Relaxed surfaces of IrW (Pmma)

Miller indices refer to the conventional cell with roughly a = 8.9 Å, b = 2.8 Å, c = 4.8 Å. A slab's termination, or an adsorbate's site, needn't be the most stable one. Unless it was free, the lattice is the bulk crystal's, which may come from another functional.

A (100) slab (8 Ir and 8 W atoms), relaxed in r2SCAN with the first 8 atoms held:
16
Lattice="2.7665 0 0 0 4.8069 0 0 0 30.3949" pbc="T T F"
Ir 0 0 11.843
W 1.383 2.403 11.843
Ir 0 1.633 14.079
W 1.383 4.009 14.079
Ir 0 0 16.316
W 1.383 2.403 16.316
W 1.383 0.798 18.552
Ir 0 3.173 18.552
Ir 0 0.075 7.418
W 1.383 2.443 7.476
W 1.383 0.801 9.548
Ir 0 3.178 9.598
W 1.383 2.411 20.827
Ir 0 4.792 20.806
W 1.383 4.026 22.948
Ir 0 1.665 22.979

A (001) slab (12 Ir and 12 W atoms), relaxed in r2SCAN with the first 8 atoms held:
24
Lattice="2.7665 0 0 0 8.9456 0 0 0 28.3251" pbc="T T F"
Ir 0 6.709 12.177
W 1.383 0 12.947
W 1.383 4.473 12.947
Ir 0 2.236 13.717
W 1.383 6.709 14.552
Ir 0 0 15.35
Ir 0 4.473 15.35
W 1.383 2.236 16.148
Ir 0 6.709 7.476
W 1.383 4.482 8.238
W 1.383 8.937 8.238
Ir 0 2.236 8.844
W 1.383 6.709 9.776
Ir 0 4.482 10.512
Ir 0 8.936 10.512
W 1.383 2.236 11.301
Ir 0 6.709 17.004
W 1.383 4.492 17.785
W 1.383 8.927 17.785
Ir 0 2.236 18.513
W 1.383 6.709 19.444
Ir 0 0.012 20.075
Ir 0 4.461 20.075
W 1.383 2.236 20.814

A (011) slab (20 Ir and 20 W atoms), relaxed in r2SCAN:
40
Lattice="5.5461 0 0 0 8.9456 0 0 0 25.9606" pbc="T T F"
Ir 2.697 6.709 7.465
W 5.485 6.709 7.488
W 1.402 4.531 8.312
Ir 4.226 4.51 8.266
W 1.402 8.887 8.312
Ir 4.226 8.908 8.266
Ir 0.137 2.236 8.942
W 2.856 2.236 8.99
W 4.186 6.709 9.735
Ir 1.341 6.709 9.794
W 5.534 0.014 10.595
Ir 2.757 4.479 10.591
W 5.534 4.459 10.595
Ir 2.757 8.939 10.591
W 1.387 2.236 11.325
Ir 4.172 2.236 11.361
W 2.766 6.709 12.221
Ir 5.536 6.709 12.182
Ir 1.406 0 12.98
W 4.179 0 12.98
Ir 1.406 4.473 12.98
W 4.179 4.473 12.98
W 0.046 2.236 13.74
Ir 2.823 2.236 13.779
W 1.425 6.709 14.636
Ir 4.187 6.709 14.599
Ir 0.056 0.006 15.37
Ir 0.056 4.467 15.37
W 2.825 4.487 15.366
W 2.825 8.931 15.366
Ir 1.472 2.236 16.167
W 4.172 2.236 16.226
Ir 2.675 6.709 17.019
W 5.502 6.709 16.971
W 1.41 0.058 17.648
W 1.41 4.415 17.648
Ir 4.133 0.037 17.695
Ir 4.133 4.436 17.695
Ir 0.116 2.236 18.496
W 2.873 2.236 18.472

A (101) slab (12 Ir and 12 W atoms), relaxed in r2SCAN with the first 11 atoms held:
24
Lattice="2.7665 0 0 0 10.1553 0 0 0 27.0626" pbc="T T F"
Ir 0 5.747 11.224
W 1.383 3.413 11.604
Ir 0 8.491 11.604
Ir 0 1.078 11.985
W 1.383 6.898 13.366
Ir 0 4.551 13.721
W 1.383 9.628 13.721
W 1.383 2.203 14.077
Ir 0 8.023 15.458
Ir 0 0.611 15.839
W 1.383 5.688 15.839
Ir 0 6.237 7.545
W 1.383 0.994 7.563
Ir 0 8.969 7.795
W 1.383 4.635 9.132
Ir 0 2.339 9.389
W 1.383 7.338 9.525
W 1.383 10.094 9.859
Ir 0 3.358 16.201
W 1.383 9.144 17.636
W 1.383 1.771 17.94
Ir 0 6.785 17.88
W 1.383 4.503 18.218
Ir 0 0.193 19.484
